Relaxed structures from a DFT study of Al substituting for Ni at the Σ7 (321)[-111] symmetric tilt grain boundary in CsCl-type NiAl

They can include metastable forms and reference structures, such as a clean host or a free molecule. Learned potentials proposed many of the starting structures, and made any amorphous part.

A periodic cell (Al103Ni101), relaxed in r2SCAN with the first 30 atoms held:
204
Lattice="8.267 -6.1864 0 6.6136 6.1864 0 0 0 26.4882" pbc="T T T"
Ni 4.889 -1.065 0.619
Ni 9.85 -1.065 0.619
Al 2.415 -1.02 0.623
Al 7.375 -1.02 0.623
Al 12.336 -1.02 0.623
Ni 6.543 5.121 0.619
Al 7.396 -4.945 1.087
Al 4.09 1.241 1.087
Al 9.05 1.241 1.087
Ni 1.607 1.285 1.193
Ni 6.567 1.285 1.193
Ni 11.527 1.285 1.193
Al 2.444 1.019 24.663
Al 7.404 1.019 24.663
Al 12.364 1.019 24.663
Ni 3.351 -1.249 24.97
Al 5.839 -1.201 24.968
Ni 8.311 -1.249 24.97
Al 10.8 -1.201 24.968
Ni 13.272 -1.249 24.97
Al 7.493 4.985 24.968
Ni 8.145 -5.233 25.117
Ni 4.839 0.953 25.117
Ni 9.799 0.953 25.117
Ni 6.596 -3.211 26.038
Al 9.125 -3.242 26.006
Al 5.818 2.944 26.006
Al 10.779 2.944 26.006
Ni 3.29 2.975 26.038
Ni 8.25 2.975 26.038
Ni 6.427 -2.781 2.063
Ni 11.388 -2.782 2.064
Al 3.991 -2.743 2.133
Al 8.951 -2.744 2.132
Al 5.646 3.444 2.133
Ni 8.083 3.405 2.064
Al 0.765 -0.501 2.793
Ni 3.261 -0.467 2.772
Al 5.725 -0.5 2.792
Ni 8.221 -0.468 2.77
Al 10.686 -0.5 2.791
Ni 13.183 -0.467 2.768
Ni 8.138 -4.511 3.519
Al 2.364 1.674 3.547
Ni 4.834 1.675 3.518
Ni 9.794 1.675 3.522
Al 12.285 1.675 3.548
Al 7.326 1.676 3.55
Al 7.337 -2.282 4.307
Ni 9.832 -2.29 4.348
Al 12.297 -2.283 4.306
Al 8.99 3.902 4.31
Ni 4.869 -2.289 4.352
Ni 6.523 3.897 4.353
Ni 1.57 -0.076 5.066
Al 4.046 -0.076 5.083
Ni 6.528 -0.076 5.062
Al 9.005 -0.077 5.08
Ni 11.486 -0.074 5.059
Al 13.965 -0.077 5.082
Ni 6.519 -4.053 5.841
Al 8.995 -4.066 5.843
Ni 3.208 2.13 5.84
Al 5.689 2.12 5.849
Al 10.648 2.12 5.848
Ni 8.172 2.129 5.851
Ni 3.238 -1.86 6.598
Ni 8.2 -1.861 6.594
Al 5.713 -1.839 6.617
Al 10.668 -1.842 6.615
Ni 4.88 4.325 6.592
Al 7.363 4.341 6.618
Al 2.368 0.365 7.337
Al 7.321 0.361 7.334
Al 12.284 0.368 7.329
Ni 8.149 -5.828 7.383
Ni 4.835 0.354 7.387
Ni 9.782 0.351 7.383
Al 7.348 -3.616 8.122
Al 4.038 2.564 8.116
Al 9.001 2.576 8.135
Ni 4.876 -3.565 8.164
Ni 9.819 -3.586 8.166
Ni 6.527 2.595 8.185
Al 4.082 -1.378 8.944
Ni 6.607 -1.42 8.896
Al 9.038 -1.388 8.943
Ni 11.563 -1.414 8.882
Al 5.733 4.795 8.897
Ni 8.261 4.774 8.883
Al 8.958 -5.463 9.631
Al 5.643 0.727 9.633
Ni 3.123 0.801 9.594
Ni 8.063 0.8 9.581
Al 10.606 0.775 9.588
Ni 13.035 0.817 9.581
Ni 8.194 -3.171 10.389
Al 10.686 -3.066 10.443
Ni 4.899 3.004 10.364
Ni 9.877 3.075 10.398
Al 5.716 -3.049 10.473
Al 7.356 3.205 10.499
Al 12.605 -1.019 11.284
Al 2.5 -0.987 11.405
Al 7.422 -1.002 11.366
Al 7.376 -4.979 11.73
Al 4.06 1.25 11.745
Ni 11.489 1.212 11.715
Ni 1.606 1.278 11.722
Ni 6.544 1.28 11.721
Al 8.968 1.333 11.689
Ni 5.039 -0.931 11.919
Ni 6.765 5.282 12.073
Al 10.178 -0.809 12.21
Ni 6.583 -2.959 12.774
Al 8.971 -3.025 12.796
Al 4.078 -2.949 12.764
Ni 11.495 -2.822 12.778
Al 5.705 3.252 12.776
Ni 8.253 3.261 12.829
Ni 8.33 -5.15 13.894
Al 2.542 1.025 13.871
Ni 5.041 1.036 13.875
Al 7.505 1.027 13.863
Ni 9.981 1.02 13.872
Al 12.457 1 13.874
Al 5.854 -1.251 14.352
Ni 8.374 -1.264 14.41
Al 7.502 4.934 14.425
Ni 3.371 -1.287 14.451
Ni 13.3 -1.284 14.489
Al 10.851 -1.304 14.65
Ni 6.821 -3.409 15.314
Ni 3.527 2.736 15.345
Ni 8.475 2.76 15.342
Al 9.251 -3.452 15.42
Al 5.951 2.732 15.399
Al 10.907 2.743 15.391
Ni 1.731 0.473 16.046
Ni 6.689 0.462 16.031
Al 4.22 0.485 16.058
Al 9.177 0.491 16.076
Ni 11.657 0.502 16.076
Al 14.136 0.503 16.078
Al 2.613 -1.681 16.816
Ni 5.108 -1.678 16.785
Al 7.568 -1.679 16.811
Al 12.535 -1.684 16.85
Ni 6.754 4.503 16.811
Ni 10.041 -1.702 16.894
Al 5.908 -3.889 17.587
Ni 8.369 -3.888 17.637
Al 2.601 2.273 17.6
Ni 5.065 2.283 17.626
Al 7.558 2.278 17.583
Ni 10.026 2.287 17.619
Ni 3.408 0.071 18.335
Al 5.889 0.073 18.348
Ni 8.363 0.07 18.34
Ni 13.335 0.087 18.347
Al 0.931 0.078 18.357
Al 10.851 0.081 18.373
Al 4.238 -2.119 19.118
Ni 6.71 -2.127 19.124
Ni 11.673 -2.135 19.14
Al 5.892 4.067 19.128
Ni 8.37 4.055 19.114
Al 9.189 -2.122 19.159
Al 7.519 -4.336 19.905
Ni 9.99 -4.33 19.886
Al 4.214 1.841 19.899
Al 9.173 1.846 19.895
Ni 6.686 1.859 19.864
Ni 11.644 1.869 19.874
Al 2.604 -0.361 20.604
Al 7.561 -0.357 20.609
Al 12.523 -0.354 20.611
Ni 5.097 -0.35 20.653
Ni 10.057 -0.343 20.67
Ni 6.75 5.843 20.657
Al 5.877 -2.563 21.407
Al 10.836 -2.566 21.415
Ni 5.046 3.584 21.442
Al 7.53 3.62 21.399
Ni 10.011 3.585 21.445
Ni 8.357 -2.604 21.462
Ni 6.619 -4.762 22.175
Al 9.138 -4.799 22.235
Ni 3.311 1.419 22.174
Al 5.833 1.391 22.222
Ni 8.273 1.424 22.169
Al 10.793 1.394 22.228
Ni 1.842 -0.789 22.847
Ni 6.802 -0.783 22.851
Ni 11.763 -0.78 22.853
Al 4.264 -0.732 22.881
Al 9.224 -0.727 22.888
Al 5.917 5.453 22.882
Al 7.481 -3.129 23.74
Ni 4.997 -3.029 23.666
Ni 9.957 -3.031 23.669
Al 4.177 3.058 23.735
Al 9.135 3.058 23.735
Ni 6.651 3.158 23.66

A periodic cell (Al103Ni101), relaxed in r2SCAN with the first 30 atoms held:
204
Lattice="8.267 -6.1864 0 6.6136 6.1864 0 0 0 26.4882" pbc="T T T"
Ni 4.889 -1.065 0.619
Ni 9.85 -1.065 0.619
Al 2.415 -1.02 0.623
Al 7.375 -1.02 0.623
Al 12.336 -1.02 0.623
Ni 6.543 5.121 0.619
Al 7.396 -4.945 1.087
Al 4.09 1.241 1.087
Al 9.05 1.241 1.087
Ni 1.607 1.285 1.193
Ni 6.567 1.285 1.193
Ni 11.527 1.285 1.193
Al 2.444 1.019 24.663
Al 7.404 1.019 24.663
Al 12.364 1.019 24.663
Ni 3.351 -1.249 24.97
Al 5.839 -1.201 24.968
Ni 8.311 -1.249 24.97
Al 10.8 -1.201 24.968
Ni 13.272 -1.249 24.97
Al 7.493 4.985 24.968
Ni 8.145 -5.233 25.117
Ni 4.839 0.953 25.117
Ni 9.799 0.953 25.117
Ni 6.596 -3.211 26.038
Al 9.125 -3.242 26.006
Al 5.818 2.944 26.006
Al 10.779 2.944 26.006
Ni 3.29 2.975 26.038
Ni 8.25 2.975 26.038
Ni 6.428 -2.783 2.066
Ni 11.389 -2.783 2.068
Al 3.992 -2.746 2.133
Al 8.953 -2.746 2.135
Al 5.645 3.439 2.135
Ni 8.082 3.402 2.064
Al 0.764 -0.506 2.792
Ni 3.26 -0.472 2.775
Al 5.725 -0.503 2.796
Ni 8.221 -0.471 2.77
Al 10.686 -0.506 2.794
Ni 13.181 -0.474 2.774
Ni 8.138 -4.517 3.518
Ni 4.834 1.671 3.529
Ni 9.795 1.669 3.521
Al 2.366 1.669 3.552
Al 7.325 1.668 3.552
Al 12.286 1.669 3.55
Al 7.338 -2.291 4.312
Al 12.301 -2.292 4.316
Al 8.992 3.892 4.311
Ni 4.871 -2.298 4.354
Ni 9.834 -2.298 4.356
Ni 6.531 3.884 4.352
Ni 1.569 -0.094 5.062
Al 4.047 -0.086 5.089
Ni 6.528 -0.084 5.074
Al 9.004 -0.086 5.08
Ni 11.489 -0.087 5.068
Al 13.966 -0.089 5.084
Ni 6.518 -4.068 5.849
Al 8.992 -4.083 5.836
Al 10.65 2.11 5.848
Ni 3.214 2.123 5.852
Al 5.691 2.114 5.862
Ni 8.172 2.121 5.851
Ni 3.236 -1.88 6.601
Al 5.71 -1.854 6.62
Ni 8.201 -1.873 6.6
Al 10.675 -1.849 6.632
Ni 4.884 4.324 6.607
Al 7.36 4.326 6.629
Al 2.364 0.339 7.33
Al 12.281 0.351 7.343
Ni 8.136 -5.85 7.384
Ni 4.834 0.34 7.397
Ni 9.787 0.349 7.368
Al 7.325 0.355 7.351
Al 7.347 -3.63 8.137
Ni 9.818 -3.616 8.128
Al 4.046 2.559 8.134
Al 8.995 2.553 8.143
Ni 4.868 -3.588 8.176
Ni 6.523 2.599 8.202
Ni 6.593 -1.437 8.884
Al 9.045 -1.406 8.932
Ni 11.556 -1.418 8.942
Ni 8.252 4.752 8.902
Al 4.079 -1.408 8.953
Al 5.732 4.793 8.956
Al 8.952 -5.458 9.616
Al 5.656 0.719 9.636
Ni 3.117 0.754 9.574
Ni 8.085 0.756 9.619
Al 10.606 0.76 9.594
Ni 13.029 0.797 9.593
Al 10.701 -3.155 10.377
Ni 8.221 -3.14 10.409
Ni 4.915 3.024 10.409
Ni 9.859 3.02 10.414
Al 5.719 -3.063 10.49
Al 7.381 3.138 10.503
Ni 9.973 -1.022 11.335
Al 2.497 -1.015 11.39
Al 7.408 -1.013 11.363
Al 12.448 -1.015 11.382
Al 7.365 -4.97 11.716
Al 4.065 1.206 11.713
Al 9.023 1.178 11.744
Ni 11.472 1.211 11.734
Ni 1.577 1.268 11.703
Ni 6.548 1.259 11.744
Ni 5.06 -0.929 11.947
Ni 6.737 5.258 11.96
Al 9.057 -2.881 12.735
Ni 11.526 -2.94 12.696
Al 4.098 -2.922 12.755
Ni 6.641 -2.938 12.799
Ni 8.271 3.21 12.818
Al 5.726 3.259 12.775
Al 2.474 0.898 13.8
Ni 8.308 -5.113 13.858
Al 7.478 1.032 13.886
Ni 4.976 1.119 13.897
Al 12.458 1.098 13.868
Ni 9.938 1.239 13.894
Al 10.686 -1.003 13.987
Al 5.818 -1.224 14.354
Al 7.442 4.933 14.371
Ni 3.339 -1.285 14.463
Ni 8.287 -1.271 14.507
Ni 13.19 -1.266 14.452
Al 3.512 2.965 15.047
Ni 6.746 -3.39 15.354
Al 9.131 -3.45 15.38
Al 6.045 2.758 15.418
Ni 8.465 2.808 15.358
Al 10.893 2.788 15.42
Ni 1.685 0.473 16.015
Ni 6.652 0.471 16.046
Ni 11.596 0.466 15.977
Al 4.191 0.486 16.059
Al 9.148 0.511 16.052
Al 14.098 0.517 16.053
Ni 10.102 -1.685 16.669
Al 2.595 -1.656 16.839
Ni 5.094 -1.659 16.809
Al 7.563 -1.662 16.834
Ni 6.755 4.539 16.816
Al 12.559 -1.607 16.892
Al 5.878 -3.898 17.586
Ni 8.34 -3.886 17.627
Al 2.562 2.308 17.577
Ni 5.04 2.313 17.604
Al 7.544 2.301 17.609
Ni 10.004 2.299 17.625
Ni 3.397 0.117 18.318
Ni 8.359 0.097 18.338
Al 10.84 0.08 18.322
Al 0.925 0.099 18.356
Al 5.879 0.103 18.358
Ni 13.346 0.116 18.369
Al 4.234 -2.099 19.12
Ni 6.713 -2.111 19.115
Al 9.2 -2.1 19.092
Ni 11.668 -2.121 19.122
Al 5.892 4.076 19.134
Ni 8.372 4.079 19.137
Al 7.517 -4.315 19.905
Ni 9.984 -4.301 19.872
Al 4.212 1.863 19.893
Ni 6.684 1.868 19.895
Al 9.17 1.858 19.897
Ni 11.636 1.868 19.858
Al 7.561 -0.351 20.605
Al 2.603 -0.335 20.6
Ni 10.055 -0.345 20.634
Al 12.517 -0.349 20.607
Ni 5.095 -0.334 20.655
Ni 6.748 5.856 20.661
Al 5.873 -2.556 21.397
Ni 8.359 -2.587 21.445
Al 10.835 -2.553 21.402
Al 7.528 3.635 21.41
Ni 10.008 3.6 21.436
Ni 5.049 3.592 21.452
Ni 6.612 -4.755 22.169
Al 9.137 -4.783 22.225
Ni 3.309 1.433 22.169
Al 5.827 1.395 22.233
Ni 8.264 1.432 22.162
Al 10.788 1.399 22.214
Ni 1.838 -0.771 22.846
Ni 6.802 -0.782 22.849
Ni 11.759 -0.775 22.85
Al 4.261 -0.725 22.882
Al 9.224 -0.718 22.88
Al 5.914 5.468 22.886
Al 7.481 -3.125 23.733
Ni 4.996 -3.026 23.658
Ni 9.957 -3.024 23.662
Al 4.173 3.061 23.736
Al 9.135 3.059 23.732
Ni 6.646 3.162 23.664

A periodic cell (Al103Ni101), relaxed in r2SCAN with the first 30 atoms held:
204
Lattice="8.267 -6.1864 0 6.6136 6.1864 0 0 0 26.4882" pbc="T T T"
Ni 4.889 -1.065 0.619
Ni 9.85 -1.065 0.619
Al 2.415 -1.02 0.623
Al 7.375 -1.02 0.623
Al 12.336 -1.02 0.623
Ni 6.543 5.121 0.619
Al 7.396 -4.945 1.087
Al 4.09 1.241 1.087
Al 9.05 1.241 1.087
Ni 1.607 1.285 1.193
Ni 6.567 1.285 1.193
Ni 11.527 1.285 1.193
Al 2.444 1.019 24.663
Al 7.404 1.019 24.663
Al 12.364 1.019 24.663
Ni 3.351 -1.249 24.97
Al 5.839 -1.201 24.968
Ni 8.311 -1.249 24.97
Al 10.8 -1.201 24.968
Ni 13.272 -1.249 24.97
Al 7.493 4.985 24.968
Ni 8.145 -5.233 25.117
Ni 4.839 0.953 25.117
Ni 9.799 0.953 25.117
Ni 6.596 -3.211 26.038
Al 9.125 -3.242 26.006
Al 5.818 2.944 26.006
Al 10.779 2.944 26.006
Ni 3.29 2.975 26.038
Ni 8.25 2.975 26.038
Ni 6.433 -2.782 2.066
Ni 11.395 -2.784 2.066
Al 3.998 -2.746 2.135
Al 8.959 -2.748 2.131
Al 5.653 3.44 2.134
Ni 8.089 3.403 2.067
Al 0.771 -0.506 2.795
Ni 3.267 -0.473 2.771
Al 5.732 -0.506 2.793
Ni 8.229 -0.474 2.77
Al 10.692 -0.506 2.79
Ni 13.188 -0.474 2.772
Ni 8.15 -4.517 3.522
Al 2.376 1.666 3.548
Ni 4.844 1.667 3.521
Ni 9.801 1.668 3.519
Al 12.296 1.667 3.545
Al 7.336 1.668 3.551
Al 7.353 -2.291 4.307
Ni 9.851 -2.303 4.343
Al 12.313 -2.295 4.312
Al 9.004 3.893 4.313
Ni 4.887 -2.301 4.355
Ni 6.536 3.889 4.356
Ni 1.585 -0.089 5.07
Al 4.06 -0.089 5.078
Ni 6.546 -0.09 5.066
Al 9.022 -0.089 5.08
Ni 11.504 -0.09 5.057
Al 13.982 -0.088 5.084
Ni 6.539 -4.064 5.837
Al 9.015 -4.078 5.846
Ni 3.228 2.116 5.848
Al 5.708 2.106 5.844
Al 10.664 2.102 5.837
Ni 8.191 2.116 5.852
Ni 3.267 -1.875 6.601
Ni 8.211 -1.868 6.589
Al 10.689 -1.861 6.612
Al 5.736 -1.85 6.63
Ni 4.912 4.304 6.605
Al 7.389 4.329 6.618
Al 2.39 0.347 7.347
Al 7.346 0.342 7.339
Al 12.312 0.343 7.321
Ni 8.17 -5.85 7.387
Ni 4.846 0.348 7.365
Ni 9.817 0.332 7.386
Ni 4.888 -3.611 8.132
Al 7.378 -3.626 8.11
Al 4.072 2.551 8.147
Al 9.034 2.55 8.136
Ni 9.854 -3.599 8.162
Ni 6.562 2.585 8.161
Al 4.114 -1.409 8.937
Ni 6.625 -1.43 8.95
Al 9.061 -1.406 8.927
Ni 11.594 -1.436 8.868
Ni 8.275 4.742 8.884
Al 5.77 4.765 8.95
Al 8.995 -5.477 9.632
Al 10.65 0.729 9.613
Ni 3.153 0.763 9.611
Al 5.68 0.763 9.578
Ni 8.114 0.773 9.592
Ni 13.085 0.784 9.559
Al 5.775 -3.166 10.398
Ni 8.242 -3.198 10.374
Al 10.694 -3.053 10.447
Ni 9.911 3.029 10.415
Ni 4.924 3.03 10.478
Al 7.423 3.084 10.466
Al 2.473 -1.026 11.338
Ni 5.06 -1.042 11.301
Al 12.452 -0.954 11.257
Al 7.527 -1.049 11.404
Al 7.395 -4.988 11.726
Al 4.116 1.109 11.734
Ni 6.569 1.164 11.709
Al 9.074 1.163 11.726
Ni 1.636 1.267 11.743
Ni 11.527 1.261 11.737
Ni 6.723 5.222 11.859
Ni 10.189 -0.979 12.202
Al 8.954 -2.958 12.748
Al 4.141 -2.851 12.732
Ni 6.564 -2.949 12.748
Al 5.955 3.195 12.755
Ni 8.378 3.231 12.79
Al 11.645 -2.894 12.978
Ni 8.335 -5.145 13.871
Al 2.526 0.925 13.897
Al 7.51 1.047 13.869
Al 12.453 1.012 13.868
Ni 5.016 1.133 13.892
Ni 9.984 1.127 13.891
Al 5.804 -1.205 14.313
Ni 8.27 -1.28 14.406
Ni 13.252 -1.328 14.389
Al 7.478 4.928 14.356
Ni 3.345 -1.295 14.537
Al 10.72 -1.133 14.581
Ni 6.795 -3.396 15.293
Ni 8.427 2.79 15.343
Al 9.232 -3.437 15.381
Ni 3.452 2.797 15.352
Al 5.907 2.771 15.414
Al 10.88 2.78 15.383
Ni 6.648 0.49 16.015
Al 14.106 0.513 16.047
Ni 1.681 0.474 16.062
Al 4.184 0.522 16.063
Al 9.13 0.53 16.073
Ni 11.624 0.554 16.073
Al 2.574 -1.665 16.844
Al 7.532 -1.658 16.796
Ni 5.069 -1.647 16.784
Al 12.497 -1.642 16.816
Ni 6.727 4.527 16.806
Ni 10.009 -1.673 16.855
Al 5.88 -3.858 17.577
Ni 8.341 -3.873 17.613
Al 2.554 2.298 17.601
Ni 5.016 2.322 17.625
Al 7.519 2.3 17.587
Ni 9.993 2.315 17.627
Ni 3.375 0.102 18.335
Al 5.86 0.102 18.342
Ni 8.336 0.088 18.334
Ni 13.294 0.111 18.32
Al 0.894 0.097 18.362
Al 10.817 0.101 18.362
Al 4.216 -2.095 19.119
Ni 6.687 -2.105 19.108
Al 9.164 -2.105 19.14
Ni 11.648 -2.11 19.123
Al 5.865 4.091 19.121
Ni 8.343 4.07 19.125
Al 7.498 -4.32 19.89
Ni 9.968 -4.312 19.886
Al 4.191 1.864 19.899
Ni 6.66 1.88 19.866
Al 9.15 1.859 19.894
Ni 11.622 1.887 19.866
Al 2.583 -0.345 20.606
Al 7.541 -0.343 20.604
Al 12.504 -0.337 20.601
Ni 5.076 -0.33 20.651
Ni 10.038 -0.332 20.663
Ni 6.727 5.856 20.657
Al 10.823 -2.551 21.408
Al 5.864 -2.548 21.399
Ni 5.035 3.603 21.443
Al 7.514 3.634 21.404
Ni 9.998 3.597 21.442
Ni 8.345 -2.592 21.454
Al 9.127 -4.788 22.229
Ni 6.608 -4.749 22.163
Ni 3.3 1.432 22.171
Al 5.821 1.402 22.221
Ni 8.26 1.433 22.167
Al 10.782 1.403 22.223
Ni 11.755 -0.771 22.849
Ni 1.835 -0.778 22.851
Ni 6.795 -0.774 22.851
Al 4.257 -0.721 22.882
Al 9.216 -0.719 22.887
Al 5.908 5.467 22.885
Al 7.476 -3.125 23.736
Ni 4.993 -3.025 23.661
Ni 9.952 -3.028 23.666
Al 4.171 3.063 23.734
Al 9.131 3.061 23.734
Ni 6.647 3.16 23.663

A periodic cell (Al103Ni101), relaxed in r2SCAN with the first 30 atoms held:
204
Lattice="8.267 -6.1864 0 6.6136 6.1864 0 0 0 26.4882" pbc="T T T"
Ni 4.889 -1.065 0.619
Ni 9.85 -1.065 0.619
Al 2.415 -1.02 0.623
Al 7.375 -1.02 0.623
Al 12.336 -1.02 0.623
Ni 6.543 5.121 0.619
Al 7.396 -4.945 1.087
Al 4.09 1.241 1.087
Al 9.05 1.241 1.087
Ni 1.607 1.285 1.193
Ni 6.567 1.285 1.193
Ni 11.527 1.285 1.193
Al 2.444 1.019 24.663
Al 7.404 1.019 24.663
Al 12.364 1.019 24.663
Ni 3.351 -1.249 24.97
Al 5.839 -1.201 24.968
Ni 8.311 -1.249 24.97
Al 10.8 -1.201 24.968
Ni 13.272 -1.249 24.97
Al 7.493 4.985 24.968
Ni 8.145 -5.233 25.117
Ni 4.839 0.953 25.117
Ni 9.799 0.953 25.117
Ni 6.596 -3.211 26.038
Al 9.125 -3.242 26.006
Al 5.818 2.944 26.006
Al 10.779 2.944 26.006
Ni 3.29 2.975 26.038
Ni 8.25 2.975 26.038
Al 3.996 -2.753 2.134
Ni 6.432 -2.79 2.068
Al 8.955 -2.753 2.134
Ni 11.39 -2.789 2.064
Al 5.649 3.433 2.13
Ni 8.084 3.398 2.065
Al 0.769 -0.514 2.793
Ni 3.264 -0.482 2.769
Al 5.729 -0.517 2.794
Ni 8.225 -0.485 2.773
Al 10.689 -0.516 2.793
Ni 13.185 -0.484 2.773
Ni 8.146 -4.528 3.523
Al 2.371 1.655 3.546
Ni 4.842 1.656 3.519
Al 7.333 1.655 3.548
Ni 9.8 1.656 3.519
Al 12.293 1.655 3.551
Al 7.347 -2.31 4.316
Al 12.308 -2.31 4.309
Ni 6.538 3.87 4.343
Al 9 3.877 4.311
Ni 4.879 -2.318 4.356
Ni 9.847 -2.32 4.352
Ni 1.579 -0.106 5.064
Al 4.052 -0.109 5.073
Ni 6.54 -0.108 5.067
Al 9.016 -0.109 5.08
Ni 11.502 -0.114 5.064
Al 13.978 -0.107 5.085
Al 9.007 -4.101 5.848
Ni 3.224 2.096 5.84
Al 5.703 2.09 5.843
Ni 8.183 2.095 5.849
Al 10.659 2.079 5.839
Ni 6.534 -4.094 5.852
Ni 3.252 -1.905 6.601
Al 5.728 -1.882 6.623
Ni 8.207 -1.89 6.604
Al 10.681 -1.885 6.631
Ni 4.896 4.286 6.593
Al 7.374 4.304 6.611
Al 2.384 0.32 7.343
Ni 4.846 0.317 7.348
Al 7.34 0.32 7.345
Al 12.298 0.308 7.337
Ni 8.16 -5.877 7.393
Ni 9.801 0.312 7.374
Al 7.372 -3.661 8.136
Ni 4.885 -3.648 8.141
Al 4.048 2.515 8.124
Al 9.017 2.519 8.143
Ni 9.838 -3.642 8.161
Ni 6.538 2.565 8.169
Ni 6.604 -1.471 8.919
Ni 11.564 -1.471 8.934
Al 4.101 -1.449 8.921
Al 5.747 4.742 8.932
Ni 8.26 4.717 8.867
Al 9.066 -1.445 8.952
Al 8.978 -5.503 9.639
Ni 3.15 0.692 9.628
Al 5.663 0.712 9.569
Ni 8.106 0.721 9.606
Al 10.628 0.725 9.598
Ni 13.062 0.737 9.584
Al 5.762 -3.195 10.417
Ni 8.254 -3.204 10.422
Al 10.727 -3.197 10.434
Ni 4.923 2.95 10.383
Ni 9.893 3.029 10.428
Al 7.403 3.074 10.475
Al 7.46 -1.067 11.349
Al 12.465 -1.054 11.302
Ni 4.996 -1.046 11.289
Al 2.419 -1.043 11.357
Ni 10.013 -1.043 11.383
Ni 6.551 1.116 11.691
Al 9.042 1.16 11.739
Ni 11.488 1.195 11.737
Al 7.367 -5.026 11.752
Al 4.07 1.14 11.767
Ni 1.577 1.212 11.767
Ni 6.693 5.201 12.146
Ni 6.638 -2.909 12.732
Al 9.07 -2.903 12.736
Al 4.134 -2.846 12.732
Al 5.817 3.074 12.678
Ni 11.617 -2.887 12.766
Ni 8.336 3.214 12.809
Ni 8.309 -5.136 13.91
Al 2.541 1.11 13.908
Ni 5.025 1.1 13.911
Al 7.491 1.058 13.881
Ni 9.951 1.219 13.895
Al 12.399 1.299 13.88
Al 13.219 -1.183 14.166
Al 10.608 -1.127 14.207
Al 5.815 -1.194 14.293
Al 7.609 4.958 14.406
Ni 8.243 -1.26 14.485
Ni 3.405 -1.192 14.521
Ni 6.792 -3.317 15.339
Ni 3.512 2.937 15.289
Al 9.226 -3.388 15.379
Al 5.948 2.758 15.419
Ni 8.427 2.825 15.368
Al 10.855 2.84 15.421
Ni 6.647 0.498 16.041
Ni 11.614 0.475 15.953
Al 7.499 -5.573 16.109
Ni 1.682 0.521 16.055
Al 4.181 0.585 16.075
Al 9.14 0.554 16.054
Al 2.583 -1.617 16.845
Ni 5.083 -1.608 16.802
Al 7.547 -1.619 16.844
Ni 10.042 -1.613 16.756
Ni 6.724 4.572 16.785
Al 12.501 -1.62 16.878
Al 5.87 -3.847 17.574
Ni 8.359 -3.818 17.628
Al 7.524 2.337 17.601
Al 2.573 2.357 17.566
Ni 5.032 2.355 17.625
Ni 9.982 2.352 17.637
Ni 3.381 0.147 18.33
Ni 8.356 0.132 18.332
Al 10.832 0.129 18.329
Ni 13.311 0.132 18.34
Al 0.908 0.131 18.364
Al 5.868 0.134 18.359
Al 4.226 -2.063 19.122
Ni 6.698 -2.081 19.123
Al 9.189 -2.062 19.118
Ni 11.657 -2.085 19.148
Al 5.88 4.115 19.131
Ni 8.36 4.104 19.139
Ni 11.631 1.903 19.85
Al 7.509 -4.293 19.892
Ni 9.983 -4.27 19.867
Al 4.203 1.891 19.898
Ni 6.673 1.904 19.881
Al 9.161 1.885 19.901
Al 2.593 -0.313 20.606
Al 7.553 -0.321 20.604
Al 12.513 -0.315 20.606
Ni 5.085 -0.308 20.66
Ni 10.049 -0.314 20.652
Ni 6.741 5.876 20.661
Al 5.867 -2.534 21.401
Al 10.828 -2.531 21.414
Ni 10.002 3.622 21.443
Al 7.522 3.655 21.412
Ni 8.351 -2.567 21.451
Ni 5.044 3.619 21.457
Al 9.134 -4.766 22.218
Ni 6.612 -4.733 22.161
Al 5.827 1.415 22.227
Ni 8.264 1.448 22.166
Al 10.789 1.42 22.213
Ni 3.307 1.451 22.168
Ni 1.837 -0.755 22.852
Ni 6.8 -0.764 22.852
Ni 11.759 -0.755 22.853
Al 4.261 -0.705 22.888
Al 9.223 -0.7 22.887
Al 5.914 5.489 22.89
Al 7.478 -3.12 23.735
Ni 4.995 -3.018 23.66
Ni 9.953 -3.019 23.664
Al 4.172 3.068 23.738
Al 9.134 3.067 23.734
Ni 6.646 3.168 23.664
